Relaxed structures from a DFT study of these cases:
- methoxo(methyl)bis(methylcyclopentadienyl)hafnium adsorbed on a full inhibitor layer of aniline (bound by aniline → C6H6N* + ½ H2; 5.4 per nm²) on bare Cu(111)
- the reaction [C6H6N]* + Hf(MeCp)2Me(OMe) → Me* + [C6H6N]Hf(MeCp)2(OMe) (Hf(MeCp)2Me(OMe) = methoxo(methyl)bis(methylcyclopentadienyl)hafnium) at a full inhibitor layer of aniline (bound by aniline → C6H6N* + ½ H2; 5.4 per nm²) on bare Cu(111)
- methoxo(methyl)bis(methylcyclopentadienyl)hafnium adsorbed on a full inhibitor layer of aniline (bound by aniline → C6H6N* + ½ H2; 5.4 per nm²), less one molecule per cell, on bare Cu(111)
- the reaction [C6H6N]* + Hf(MeCp)2Me(OMe) → Me* + [C6H6N]Hf(MeCp)2(OMe) (Hf(MeCp)2Me(OMe) = methoxo(methyl)bis(methylcyclopentadienyl)hafnium) at a full inhibitor layer of aniline (bound by aniline → C6H6N* + ½ H2; 5.4 per nm²), less one molecule per cell, on bare Cu(111)
- the reaction Hf(MeCp)2Me(OMe) → Hf(MeCp)2(OMe)* + Me* (Hf(MeCp)2Me(OMe) = methoxo(methyl)bis(methylcyclopentadienyl)hafnium) at a full inhibitor layer of aniline (bound by aniline → C6H6N* + ½ H2; 5.4 per nm²), less one molecule per cell, on bare Cu(111)

They can include metastable forms and reference structures, such as a clean host or a free molecule. Learned potentials proposed many of the starting structures, and made any amorphous part.

A slab (C42Cu108H42N7), relaxed in r2SCAN+rVV10 with the first 54 atoms held:
199
Lattice="13.0813 0 0 -6.5407 11.3288 0 0 0 27.5" pbc="T T F"
Cu 2.907 0 6
Cu 7.267 0 6
Cu 11.628 0 6
Cu 0.727 1.259 6
Cu 5.087 1.259 6
Cu 9.448 1.259 6
Cu -1.454 2.518 6
Cu 2.907 2.518 6
Cu 7.267 2.518 6
Cu 0.727 3.776 6
Cu 5.087 3.776 6
Cu 9.448 3.776 6
Cu -1.454 5.035 6
Cu 2.907 5.035 6
Cu 7.267 5.035 6
Cu -3.634 6.294 6
Cu 0.727 6.294 6
Cu 5.087 6.294 6
Cu -1.454 7.553 6
Cu 2.907 7.553 6
Cu 7.267 7.553 6
Cu -3.634 8.811 6
Cu 0.727 8.811 6
Cu 5.087 8.811 6
Cu -5.814 10.07 6
Cu -1.453 10.07 6
Cu 2.907 10.07 6
Cu 1.454 0 8.055
Cu 5.814 0 8.055
Cu 10.174 0 8.055
Cu -0.727 1.259 8.055
Cu 3.634 1.259 8.055
Cu 7.994 1.259 8.055
Cu 1.454 2.518 8.055
Cu 5.814 2.518 8.055
Cu 10.174 2.518 8.055
Cu -0.727 3.776 8.055
Cu 3.634 3.776 8.055
Cu 7.994 3.776 8.055
Cu -2.907 5.035 8.055
Cu 1.454 5.035 8.055
Cu 5.814 5.035 8.055
Cu -0.727 6.294 8.055
Cu 3.634 6.294 8.055
Cu 7.994 6.294 8.055
Cu -2.907 7.553 8.055
Cu 1.454 7.553 8.055
Cu 5.814 7.553 8.055
Cu -5.087 8.811 8.055
Cu -0.727 8.811 8.055
Cu 3.634 8.811 8.055
Cu -2.907 10.07 8.055
Cu 1.454 10.07 8.055
Cu 5.814 10.07 8.055
Cu 8.719 2.519 10.039
Cu 8.691 0.022 10.092
Cu 6.538 1.214 10.096
Cu 10.882 1.246 10.087
Cu 2.17 1.272 10.133
Cu -0.011 2.477 10.118
Cu 4.34 2.497 10.08
Cu 6.488 3.746 10.091
Cu -2.128 3.777 10.068
Cu 2.166 3.78 10.103
Cu 4.316 5 10.13
Cu 8.733 5.039 10.069
Cu -0.014 5.06 10.117
Cu 2.182 6.318 10.123
Cu 6.55 6.271 10.09
Cu 0.02 7.549 10.142
Cu 4.359 7.539 10.086
Cu -2.187 8.782 10.076
Cu 2.175 8.807 10.097
Cu 4.386 10.039 10.086
Cu -4.359 10.053 10.111
Cu -6.529 11.317 10.096
Cu -2.229 11.295 10.124
Cu -2.204 6.246 10.16
Cu -4.355 7.552 10.154
Cu 6.53 8.737 10.169
Cu -0.03 10.055 10.15
Cu 5.095 1.21 12.047
Cu 0.675 3.736 12.038
Cu 9.535 3.791 11.978
Cu 7.282 4.912 12.049
Cu 5.11 6.227 12.047
Cu -1.435 7.507 12.048
Cu 2.93 10.181 12.003
Cu 11.614 0.009 12.095
Cu 7.279 2.452 12.058
Cu 11.599 2.497 12.127
Cu 7.238 10.009 12.068
Cu 2.805 0.074 12.188
Cu 9.448 1.328 12.178
Cu 2.948 2.587 12.153
Cu 5.096 3.73 12.227
Cu 2.81 5.128 12.17
Cu 0.7 6.315 12.205
Cu 9.427 6.263 12.212
Cu 3.016 7.638 12.158
Cu -3.613 8.805 12.172
Cu 0.8 8.825 12.211
Cu -1.524 10.034 12.165
Cu 0.659 1.241 12.271
Cu 7.264 7.426 12.29
Cu 5.134 8.801 12.267
Cu 0.715 11.323 12.282
N 3.917 3.285 13.822
N 1.754 5.864 13.835
N 3.925 8.397 13.836
N -2.607 9.45 13.815
N 1.795 0.737 13.863
N 8.315 6.78 13.919
N 0.707 10.11 13.867
Cu 8.703 2.948 13.966
H 0.139 3.69 13.968
H 6.767 4.526 14.002
H -1.541 6.931 13.986
H 5.237 0.909 14.129
H 3.444 4.143 14.101
H 2.255 6.697 14.14
H 3.448 9.264 14.081
H 7.287 9.562 14.053
H -0.194 9.7 14.112
H -3.048 10.311 14.136
H 2.221 1.609 14.168
H 5.126 5.998 14.271
H -4.352 7.618 14.322
H 9.127 0.647 14.396
C 7.565 4.59 14.752
C 0.486 4.081 14.934
C 8.224 5.837 14.926
C -1.68 7.461 14.939
C 1.436 0.042 15.027
C 4.299 2.652 15.014
C 1.298 5.219 14.986
C -2.25 8.74 14.969
C -5.619 10.071 15.008
C 4.976 1.43 15.054
C 4.335 7.843 15.059
C 1.355 10.35 15.087
C 4.945 6.591 15.171
C 8.812 0.067 15.265
H 6.993 2.7 15.645
C 7.625 3.58 15.74
H -0.594 2.576 15.996
H -0.978 5.783 16.05
C 0.039 3.452 16.086
C -1.349 6.794 16.108
H 6.84 8.355 16.116
H 0.353 8.739 16.102
C 3.992 3.259 16.242
H 3.447 4.193 16.24
C 8.778 6.072 16.194
C 4.125 8.57 16.239
C -2.492 9.306 16.233
C 7.203 9.374 16.176
C 1.014 9.589 16.22
H 3.714 9.565 16.167
C 1.647 0.631 16.285
C 5.364 0.871 16.264
H 2.058 1.631 16.337
C 1.638 5.716 16.258
H 2.251 6.609 16.333
H -2.973 10.274 16.29
H -0.64 11.265 16.267
C 5.32 6.096 16.414
H -3.916 7.057 16.415
C 9.285 0.404 16.527
H 5.801 5.131 16.48
H 9.978 1.232 16.625
C 8.322 3.808 16.929
C 8.848 5.074 17.156
C 0.4 3.942 17.339
C -1.537 7.395 17.348
C 4.379 2.699 17.447
C 1.199 5.08 17.41
C -2.124 8.653 17.399
C -5.668 9.971 17.415
C 5.077 1.498 17.471
C 4.464 8.058 17.478
C 1.468 9.943 17.48
C -5.181 11.273 17.456
C 5.069 6.811 17.578
H 8.365 3.033 17.684
C 2.322 11.032 17.652
H 9.322 5.303 18.104
H 0.059 3.446 18.239
H -1.26 6.867 18.253
H 1.156 9.352 18.334
H 7.207 9.422 18.325
H 1.541 0.433 18.407
H 5.392 1.048 18.405
H 4.129 3.214 18.369
H 1.484 5.488 18.374
H 4.277 8.656 18.363
H -2.318 9.136 18.351
H 5.359 6.403 18.539
H 2.674 11.309 18.638

A slab (C42Cu108H42N7), relaxed in r2SCAN+rVV10 with the first 54 atoms held:
199
Lattice="13.0813 0 0 -6.5407 11.3288 0 0 0 27.5" pbc="T T F"
Cu 2.907 0 6
Cu 7.267 0 6
Cu 11.628 0 6
Cu 0.727 1.259 6
Cu 5.087 1.259 6
Cu 9.448 1.259 6
Cu -1.454 2.518 6
Cu 2.907 2.518 6
Cu 7.267 2.518 6
Cu 0.727 3.776 6
Cu 5.087 3.776 6
Cu 9.448 3.776 6
Cu -1.454 5.035 6
Cu 2.907 5.035 6
Cu 7.267 5.035 6
Cu -3.634 6.294 6
Cu 0.727 6.294 6
Cu 5.087 6.294 6
Cu -1.454 7.553 6
Cu 2.907 7.553 6
Cu 7.267 7.553 6
Cu -3.634 8.811 6
Cu 0.727 8.811 6
Cu 5.087 8.811 6
Cu -5.814 10.07 6
Cu -1.453 10.07 6
Cu 2.907 10.07 6
Cu 1.454 0 8.055
Cu 5.814 0 8.055
Cu 10.174 0 8.055
Cu -0.727 1.259 8.055
Cu 3.634 1.259 8.055
Cu 7.994 1.259 8.055
Cu 1.454 2.518 8.055
Cu 5.814 2.518 8.055
Cu 10.174 2.518 8.055
Cu -0.727 3.776 8.055
Cu 3.634 3.776 8.055
Cu 7.994 3.776 8.055
Cu -2.907 5.035 8.055
Cu 1.454 5.035 8.055
Cu 5.814 5.035 8.055
Cu -0.727 6.294 8.055
Cu 3.634 6.294 8.055
Cu 7.994 6.294 8.055
Cu -2.907 7.553 8.055
Cu 1.454 7.553 8.055
Cu 5.814 7.553 8.055
Cu -5.087 8.811 8.055
Cu -0.727 8.811 8.055
Cu 3.634 8.811 8.055
Cu -2.907 10.07 8.055
Cu 1.454 10.07 8.055
Cu 5.814 10.07 8.055
Cu 8.674 0.001 10.065
Cu 2.166 1.236 10.083
Cu 6.536 1.234 10.117
Cu 10.879 1.233 10.064
Cu 0.009 2.474 10.112
Cu 4.387 2.479 10.07
Cu 8.677 2.502 10.104
Cu 2.169 3.782 10.087
Cu 6.561 3.785 10.115
Cu 10.9 3.753 10.057
Cu 0.016 5.034 10.101
Cu 4.312 5.03 10.086
Cu 8.717 5.032 10.103
Cu -2.213 6.28 10.125
Cu 6.555 6.267 10.078
Cu -0.002 7.503 10.131
Cu 4.348 7.548 10.093
Cu -4.329 7.565 10.131
Cu -2.166 8.792 10.12
Cu 2.167 8.79 10.079
Cu 6.49 8.803 10.093
Cu -4.342 10.049 10.131
Cu 4.355 10.045 10.088
Cu -6.536 11.324 10.102
Cu 2.177 6.304 10.17
Cu -0.011 10.083 10.152
Cu -2.182 11.322 10.16
Cu 2.954 2.552 12.003
Cu 5.061 3.824 12.036
Cu 5.109 6.265 12.035
Cu 7.241 7.594 12.024
Cu 2.839 10.118 11.988
Cu 9.457 1.237 12.074
Cu 11.618 2.449 12.091
Cu 0.702 3.684 12.09
Cu 9.485 3.7 12.07
Cu -1.459 4.952 12.06
Cu -1.402 7.428 12.147
Cu 0.739 8.749 12.072
Cu 7.228 10.015 12.082
Cu 5.049 11.308 12.094
Cu 2.874 0.061 12.162
Cu 5.122 1.207 12.2
Cu 7.25 2.53 12.163
Cu 9.435 6.24 12.208
Cu 2.946 7.591 12.189
Cu -1.434 10.016 12.158
Cu 0.694 1.195 12.269
Cu 2.914 5.013 12.252
Cu 7.278 5.013 12.254
Cu 0.738 6.219 12.319
Cu -3.616 8.78 12.286
Cu 5.063 8.81 12.281
H 8.138 0.211 13.485
N 6.158 1.946 13.745
N 1.902 0.807 13.841
N 8.263 5.781 13.835
N -2.455 9.468 13.784
N 1.838 5.611 13.879
N 3.872 8.306 13.879
H -0.194 3.847 13.982
H 5.548 2.658 14.142
H 9.105 3.225 14.084
H 5.544 6.202 14.063
H 7.829 6.649 14.146
H -2.427 6.837 14.119
H 2.4 1.64 14.153
H 3.284 9.085 14.162
H 6.573 10.238 14.197
H -2.769 10.324 14.233
H 2.359 6.38 14.293
C 7.951 0.505 14.523
C -1.671 7.355 14.708
C -1.668 8.754 14.707
C 6.879 1.365 14.789
C 0.542 3.744 14.788
C 1.589 4.667 14.882
C -4.779 11.297 14.934
C 9.296 3.861 14.954
C 8.83 5.179 14.967
C 5.191 6.588 15.022
C 4.3 7.67 15.049
C -5.755 10.296 14.985
H 3.084 10.756 15.301
C 8.746 0.016 15.545
H -0.953 5.551 15.609
C -0.884 6.631 15.598
C -0.86 9.412 15.646
H -0.5 2.089 15.654
H -0.841 10.495 15.667
C 0.314 2.795 15.779
C 2.655 0.08 16.033
H 3.405 0.865 16.014
H 10.265 2.283 16.01
C 2.382 4.626 16.042
H 6.618 8.512 15.977
C 7.278 9.371 16.046
C 6.593 1.662 16.131
C 9.929 3.312 16.059
H 6.336 5.156 16.12
H 3.186 5.342 16.154
C 8.969 5.907 16.159
C 5.645 5.988 16.187
H 8.624 6.935 16.186
C 3.851 8.1 16.312
H 5.767 2.331 16.361
H 3.125 8.903 16.375
C -0.069 7.29 16.503
C -0.077 8.685 16.53
C 8.453 0.306 16.872
C 1.104 2.768 16.919
C 2.135 3.7 17.042
C -4.912 9.508 17.139
C -3.954 10.548 17.104
C 7.363 1.124 17.154
C 10.086 4.054 17.224
H 0.543 6.728 17.198
H 0.538 9.22 17.245
C 9.583 5.351 17.268
C 5.227 6.455 17.431
Cu 6.43 10.572 17.422
C 4.315 7.508 17.479
H 0.915 2.041 17.701
H 2.533 11.251 17.672
H 11.543 1.244 17.888
H 2.756 3.708 17.931
H -4.862 8.745 17.908
H -3.251 10.652 17.922
H 10.592 3.633 18.084
H 7.128 1.366 18.185
H -3.381 5.947 18.166
N 11.776 0.332 18.26
H 5.591 5.992 18.34
H 3.955 7.878 18.433
C 11.054 0.042 19.383
H 9.864 1.843 19.363
H 5.504 9.493 19.731
C 10.062 0.913 19.888
C 4.731 10.169 20.089
C 9.336 0.591 21.021
C 3.996 9.856 21.218
H 8.584 1.284 21.381
H 4.194 8.926 21.74
C 3.018 10.725 21.7
H 2.449 10.477 22.586

A slab (C56Cu108H62HfN7O), relaxed in r2SCAN+rVV10 with the first 54 atoms held:
235
Lattice="13.0813 0 0 -6.5407 11.3288 0 0 0 32.5" pbc="T T F"
Cu 2.907 0 6
Cu 7.267 0 6
Cu 11.628 0 6
Cu 0.727 1.259 6
Cu 5.087 1.259 6
Cu 9.448 1.259 6
Cu -1.454 2.518 6
Cu 2.907 2.518 6
Cu 7.267 2.518 6
Cu 0.727 3.776 6
Cu 5.087 3.776 6
Cu 9.448 3.776 6
Cu -1.454 5.035 6
Cu 2.907 5.035 6
Cu 7.267 5.035 6
Cu -3.634 6.294 6
Cu 0.727 6.294 6
Cu 5.087 6.294 6
Cu -1.454 7.553 6
Cu 2.907 7.553 6
Cu 7.267 7.553 6
Cu -3.634 8.811 6
Cu 0.727 8.811 6
Cu 5.087 8.811 6
Cu -5.814 10.07 6
Cu -1.453 10.07 6
Cu 2.907 10.07 6
Cu 1.454 0 8.056
Cu 5.814 0 8.056
Cu 10.174 0 8.056
Cu -0.727 1.259 8.056
Cu 3.634 1.259 8.056
Cu 7.994 1.259 8.056
Cu 1.454 2.518 8.056
Cu 5.814 2.518 8.056
Cu 10.174 2.518 8.056
Cu -0.727 3.776 8.056
Cu 3.634 3.776 8.056
Cu 7.994 3.776 8.056
Cu -2.907 5.035 8.056
Cu 1.454 5.035 8.056
Cu 5.814 5.035 8.056
Cu -0.727 6.294 8.056
Cu 3.634 6.294 8.056
Cu 7.994 6.294 8.056
Cu -2.907 7.553 8.056
Cu 1.454 7.553 8.056
Cu 5.814 7.553 8.056
Cu -5.087 8.811 8.056
Cu -0.727 8.811 8.056
Cu 3.634 8.811 8.056
Cu -2.907 10.07 8.056
Cu 1.454 10.07 8.056
Cu 5.814 10.07 8.056
Cu 8.667 0.005 10.073
Cu 2.16 1.227 10.067
Cu 6.51 1.23 10.132
Cu 10.891 1.226 10.06
Cu 0.012 2.476 10.121
Cu 4.369 2.504 10.066
Cu 8.698 2.499 10.07
Cu 2.156 3.802 10.076
Cu 10.906 3.752 10.056
Cu 0.018 5.042 10.096
Cu 4.34 4.982 10.148
Cu 8.719 5.029 10.106
Cu -2.21 6.285 10.115
Cu 2.194 6.31 10.144
Cu 6.561 6.258 10.077
Cu 0.006 7.516 10.123
Cu 4.359 7.529 10.097
Cu -4.325 7.559 10.13
Cu -2.169 8.8 10.112
Cu 2.172 8.797 10.082
Cu 6.491 8.797 10.094
Cu -4.35 10.037 10.13
Cu 4.35 10.037 10.095
Cu -0.018 10.086 10.141
Cu 6.541 11.317 10.111
Cu 6.544 3.778 10.163
Cu -2.196 11.325 10.15
Cu 2.849 2.572 11.959
Cu -1.463 4.978 12.042
Cu 5.137 6.229 12.048
Cu 7.253 7.579 12.017
Cu 2.816 10.146 12.013
Cu 9.476 1.236 12.071
Cu 11.613 2.449 12.088
Cu 7.346 2.477 12.094
Cu 0.671 3.705 12.117
Cu 9.502 3.7 12.072
Cu -1.405 7.46 12.122
Cu 0.73 8.793 12.071
Cu 7.217 10.001 12.093
Cu -1.442 10.058 12.149
Cu 5.039 11.3 12.104
Cu 2.812 0.038 12.15
Cu 4.973 1.277 12.153
Cu 5.138 3.741 12.245
Cu 2.922 5.038 12.213
Cu 9.46 6.246 12.217
Cu 2.949 7.619 12.171
Cu 0.663 1.199 12.29
Cu 7.325 4.99 12.278
Cu 0.748 6.28 12.265
Cu -3.604 8.771 12.291
Cu 5.074 8.791 12.264
H 7.136 0.77 13.408
N 1.861 0.743 13.838
N 5.055 2.39 13.813
N 1.843 5.699 13.82
N 8.296 5.828 13.839
N -2.438 9.484 13.776
H -0.385 4.231 13.912
N 3.891 8.351 13.86
H 5.674 6.352 14.041
H 7.866 6.709 14.118
H 2.358 1.569 14.164
H 9.202 3.303 14.195
H -2.254 6.852 14.203
H 3.334 9.151 14.154
H 6.491 10.212 14.209
H -2.822 10.323 14.206
H 4.227 2.754 14.281
H 2.397 6.415 14.282
C 7.075 1.184 14.422
C 0.399 3.908 14.608
C 1.55 4.694 14.741
C -1.644 8.838 14.746
C 5.98 1.993 14.774
C -1.576 7.444 14.818
C -4.825 11.217 14.934
C 8.849 5.274 15.004
C 5.19 6.612 14.985
C 4.24 7.642 15.009
C -5.813 10.226 14.977
H 8.808 0.106 15.073
C 9.335 3.965 15.053
H -0.771 2.273 15.331
C 7.975 0.734 15.379
C 0.12 2.868 15.487
H -0.945 10.667 15.639
C -0.902 9.585 15.675
C 2.395 4.431 15.833
H -0.797 5.731 15.84
C -0.785 6.811 15.772
H 3.379 0.74 16.007
H 3.284 5.034 15.966
H 6.428 8.574 16.046
C 7.203 9.331 16.036
C -3.933 11.303 16.02
C 5.822 2.326 16.13
H 6.333 5.171 16.073
C 5.581 5.948 16.137
H 8.586 7.077 16.139
H 10.281 2.446 16.216
C 9.923 3.468 16.207
C 8.94 6.053 16.167
C 3.647 7.941 16.249
H 2.875 8.703 16.295
H 4.357 10.633 16.299
H 4.986 2.953 16.421
H 12.128 0.545 16.47
C 0.96 2.621 16.56
C -0.108 8.95 16.616
C 7.789 1.049 16.717
C 2.088 3.422 16.733
C -0.035 7.558 16.667
C 4.83 11.31 17.022
C 6.708 1.847 17.083
C -4.977 9.412 17.094
C -4.007 10.413 17.08
H 0.749 1.811 17.244
C 9.514 5.551 17.322
H 0.457 9.556 17.318
H 10.608 0.685 17.371
C 10.022 4.255 17.35
C 5.02 6.288 17.366
H 0.58 7.061 17.409
C 4.042 7.279 17.402
H 8.477 0.674 17.463
H 2.746 3.249 17.579
H -5.01 8.69 17.901
H -3.285 10.48 17.887
H 6.555 2.104 18.126
H 10.496 3.867 18.245
H -3.494 6.189 18.196
H 5.33 5.775 18.268
H 3.557 7.532 18.339
Cu 5.627 10.311 18.422
H -1.085 1.95 18.619
H 2.959 9.897 19.064
H 1.237 0.931 19.471
H 9.191 1.163 19.623
C -0.753 1.919 19.643
H 5.233 8.678 20.027
C 0.473 1.36 20.106
N 5.969 9.379 20.064
C 2.958 10.332 20.054
C 9.325 0.372 20.346
C 7.166 8.695 20.347
H 6.234 6.758 20.363
H -4.684 10.443 20.37
C 7.168 7.3 20.482
H 3.439 7.644 20.491
C -4.702 9.37 20.494
H 10.678 2.906 20.742
C 11.641 2.42 20.76
H 8.312 5.53 20.844
C 8.34 6.61 20.755
C -3.531 8.677 20.765
C -3.538 7.292 20.901
H -2.601 9.225 20.865
Hf 5.141 11.226 21.036
H -2.621 6.755 21.105
C 3.126 9.623 21.276
C 3.235 8.141 21.441
C 0.549 1.536 21.506
C 9.4 0.525 21.754
H 2.294 7.728 21.812
C -0.662 2.15 21.914
H 2.336 0.436 21.988
H 4.018 7.859 22.147
H 9.305 1.449 22.304
C 3.06 10.574 22.319
C 1.678 1.191 22.416
H 2.28 2.081 22.62
O 5.959 10.586 22.703
H -0.924 2.389 22.935
H 6.254 8.549 22.89
H 1.301 0.806 23.363
H 3.174 10.362 23.372
C 5.995 9.435 23.486
H 5.029 9.245 23.975
H 6.751 9.541 24.272

A slab (C37Cu108H39N6), relaxed in r2SCAN+rVV10 with the first 54 atoms held:
190
Lattice="13.0813 0 0 -6.5407 11.3288 0 0 0 32.5" pbc="T T F"
Cu 2.907 0 6
Cu 7.267 0 6
Cu 11.628 0 6
Cu 0.727 1.259 6
Cu 5.087 1.259 6
Cu 9.448 1.259 6
Cu -1.454 2.518 6
Cu 2.907 2.518 6
Cu 7.267 2.518 6
Cu 0.727 3.776 6
Cu 5.087 3.776 6
Cu 9.448 3.776 6
Cu -1.454 5.035 6
Cu 2.907 5.035 6
Cu 7.267 5.035 6
Cu -3.634 6.294 6
Cu 0.727 6.294 6
Cu 5.087 6.294 6
Cu -1.454 7.553 6
Cu 2.907 7.553 6
Cu 7.267 7.553 6
Cu -3.634 8.811 6
Cu 0.727 8.811 6
Cu 5.087 8.811 6
Cu -5.814 10.07 6
Cu -1.453 10.07 6
Cu 2.907 10.07 6
Cu 1.454 0 8.056
Cu 5.814 0 8.056
Cu 10.174 0 8.056
Cu -0.727 1.259 8.056
Cu 3.634 1.259 8.056
Cu 7.994 1.259 8.056
Cu 1.454 2.518 8.056
Cu 5.814 2.518 8.056
Cu 10.174 2.518 8.056
Cu -0.727 3.776 8.056
Cu 3.634 3.776 8.056
Cu 7.994 3.776 8.056
Cu -2.907 5.035 8.056
Cu 1.454 5.035 8.056
Cu 5.814 5.035 8.056
Cu -0.727 6.294 8.056
Cu 3.634 6.294 8.056
Cu 7.994 6.294 8.056
Cu -2.907 7.553 8.056
Cu 1.454 7.553 8.056
Cu 5.814 7.553 8.056
Cu -5.087 8.811 8.056
Cu -0.727 8.811 8.056
Cu 3.634 8.811 8.056
Cu -2.907 10.07 8.056
Cu 1.454 10.07 8.056
Cu 5.814 10.07 8.056
Cu 8.669 0.005 10.069
Cu 2.159 1.23 10.059
Cu 6.514 1.228 10.134
Cu 10.89 1.232 10.061
Cu 0.008 2.477 10.106
Cu 4.373 2.503 10.059
Cu 8.698 2.502 10.076
Cu 2.161 3.804 10.063
Cu 10.906 3.758 10.059
Cu 0.011 5.049 10.099
Cu 8.718 5.03 10.106
Cu -2.212 6.282 10.132
Cu 6.559 6.256 10.079
Cu 0.005 7.507 10.135
Cu 4.353 7.528 10.097
Cu -4.329 7.561 10.129
Cu -2.165 8.789 10.118
Cu 2.172 8.791 10.083
Cu 6.49 8.792 10.091
Cu -4.347 10.04 10.12
Cu 4.35 10.039 10.087
Cu -0.012 10.079 10.144
Cu -2.194 11.326 10.137
Cu 6.539 11.316 10.099
Cu 6.547 3.771 10.17
Cu 4.336 4.983 10.152
Cu 2.189 6.306 10.173
Cu 2.854 2.576 11.946
Cu 5.135 6.236 12.047
Cu 7.25 7.585 12.026
Cu 2.817 10.143 12.002
Cu 2.807 0.053 12.134
Cu 9.487 1.236 12.067
Cu 4.973 1.273 12.141
Cu 7.357 2.461 12.119
Cu 11.626 2.462 12.096
Cu 0.682 3.721 12.071
Cu 9.509 3.712 12.067
Cu -1.45 4.971 12.077
Cu 0.735 8.765 12.074
Cu 7.216 10.01 12.072
Cu -1.446 10.067 12.13
Cu 5.043 11.305 12.097
Cu 5.133 3.739 12.235
Cu 2.927 5.019 12.249
Cu 9.439 6.27 12.215
Cu -1.392 7.446 12.152
Cu 2.955 7.607 12.188
Cu 5.072 8.803 12.247
Cu 0.659 1.206 12.252
Cu 7.316 4.986 12.273
Cu 0.756 6.223 12.343
Cu -3.614 8.792 12.281
H 7.097 0.691 13.378
N 1.852 0.821 13.817
N 5.076 2.373 13.796
N 8.27 5.81 13.841
N -2.49 9.562 13.761
N 1.925 5.632 13.896
N 3.875 8.394 13.852
H 9.29 3.322 14.03
H 2.307 1.68 14.116
H 0.149 3.598 14.059
H 5.44 6.206 14.094
H -2.239 6.943 14.149
H 3.325 9.208 14.118
H 7.778 6.637 14.174
H 6.63 10.149 14.184
H -2.846 10.408 14.2
C 7.155 1.238 14.325
H 4.265 2.731 14.296
H 2.404 6.455 14.255
C 6.083 2.067 14.708
C -1.499 7.538 14.688
C -1.62 8.933 14.668
C 1.733 0.007 14.933
H 8.948 0.225 14.917
C 0.801 3.71 14.933
C 9.533 3.987 14.866
C 8.953 5.257 14.933
C 1.716 4.767 14.98
C 5.184 6.696 15.037
C 4.355 7.827 15.034
C -5.723 10.278 14.988
C 8.146 0.883 15.24
C -0.602 6.908 15.546
H -0.567 5.826 15.571
C -0.827 9.681 15.553
H -0.909 10.763 15.553
H 10.745 2.506 15.807
H -0.099 2.044 15.938
C 10.311 3.494 15.901
C 2.582 0.205 16.049
H 3.281 1.035 16.034
C 6.042 2.52 16.037
C 0.61 2.861 16.013
H 6.731 8.494 16.016
C 9.117 5.985 16.122
C 7.35 9.38 16.066
C 2.41 4.959 16.188
H 6.334 5.299 16.172
C 5.682 6.164 16.217
H 8.687 6.979 16.193
H 3.099 5.788 16.272
C 4.024 8.388 16.281
H 3.384 9.266 16.313
H 5.216 3.153 16.351
C 0.201 7.658 16.39
C 0.072 9.048 16.395
C 8.091 1.334 16.548
C 7.029 2.152 16.936
C 10.491 4.234 17.063
H 0.901 7.167 17.055
H 0.68 9.65 17.062
C 1.311 3.056 17.196
C 9.87 5.477 17.168
C -4.897 9.605 17.178
C -4.018 10.706 17.151
H 8.863 1.061 17.257
C 2.207 4.12 17.273
C 5.356 6.738 17.443
Cu 6.349 10.643 17.36
C 4.516 7.85 17.462
H 11.242 1.243 17.576
H -1.984 3.844 17.871
H 1.149 2.393 18.037
H 6.975 2.513 17.957
H -4.853 8.884 17.987
H -3.361 10.888 17.993
H -3.082 6.074 18.064
C 11.582 0.411 18.203
H 2.752 4.308 18.192
H 5.75 6.326 18.364
H 4.252 8.318 18.404
H 4.157 11.154 18.479
H 11.973 0.85 19.128
